Relaxed point defects in TiNb5C6 (C2/m)

Each is one defect in a periodic cell, named by the atoms that it adds and removes. Nearby atoms may have rearranged, and its site needn't be the most stable one. Unless it was free, the lattice is the bulk crystal's, which may come from another functional.

One C vacancy (C35Nb30Ti6), relaxed in PBEsol:
71
Lattice="3.6118 0 -10.2199 -4.5185 -4.6953 -10.2197 -9.0371 0 -20.4393" pbc="T T T"
Nb -7.243 -3.159 -33.214
C -9.026 -3.153 -31.918
C -6.323 -1.542 -31.936
Ti -5.429 0 -30.613
C -7.235 -3.139 -29.383
Nb -6.365 -1.621 -28.157
Nb -9.047 -3.124 -28.086
C -10.84 -3.155 -26.815
C -5.41 -3.144 -26.814
C -8.113 -1.54 -26.813
Nb -7.216 -3.098 -25.562
Nb -9.928 -1.587 -25.565
Nb -4.487 -1.63 -25.497
C -9.047 -3.155 -24.282
C -3.634 -3.142 -24.296
C -6.339 -1.54 -24.292
C -3.599 0 -24.301
Nb -5.443 -3.131 -22.987
Nb -8.121 -1.553 -22.981
Nb -2.724 -1.536 -22.994
Nb -5.42 0 -23.039
C -7.218 -3.153 -21.705
C -1.804 -3.153 -21.717
C -4.508 -1.542 -21.699
C -7.254 0 -21.699
C -1.838 0 -21.693
Nb -6.337 -1.564 -20.45
Nb -9.021 -3.116 -20.444
Nb -3.613 -3.149 -20.437
Ti -3.615 0 -20.421
C -5.437 -3.155 -19.169
C -2.717 -1.556 -19.163
C -8.148 -1.541 -19.167
C -5.409 0 -19.162
Nb -7.244 -3.108 -17.872
Nb -1.846 -3.075 -17.937
Nb -4.529 -1.572 -17.867
Nb -7.168 0 -17.931
Nb -1.789 0 -17.869
C -3.595 -3.155 -16.593
C -0.892 -1.552 -16.594
C -6.321 -1.54 -16.596
C -3.636 0 -16.581
Nb -5.41 -3.109 -15.345
Nb 0.032 -3.065 -15.277
Nb -2.697 -1.597 -15.342
Ti -5.46 0 -15.341
Ti -0.021 0 -15.349
C -1.821 -3.155 -14.072
C 0.884 -1.553 -14.077
C -4.528 -1.54 -14.062
C -1.794 0 -14.066
Nb -3.602 -3.142 -12.761
Nb -0.925 -1.565 -12.767
Nb -3.618 0 -12.79
Nb 1.809 0 -12.799
C -2.7 -1.543 -11.486
C -0.022 0 -11.49
Nb -1.819 -3.132 -10.231
Nb -4.503 -1.579 -10.224
Nb 0.905 -1.547 -10.217
Ti -1.815 0 -10.201
C -3.582 0 -8.957
C 1.839 0 -8.952
C -3.63 -3.154 -8.947
C -0.918 -1.54 -8.949
Nb -2.725 -1.587 -7.652
Nb 0.037 0 -7.653
C -1.83 0 -6.384
Ti 1.717 0 -5.044
C 0.024 0 -3.857
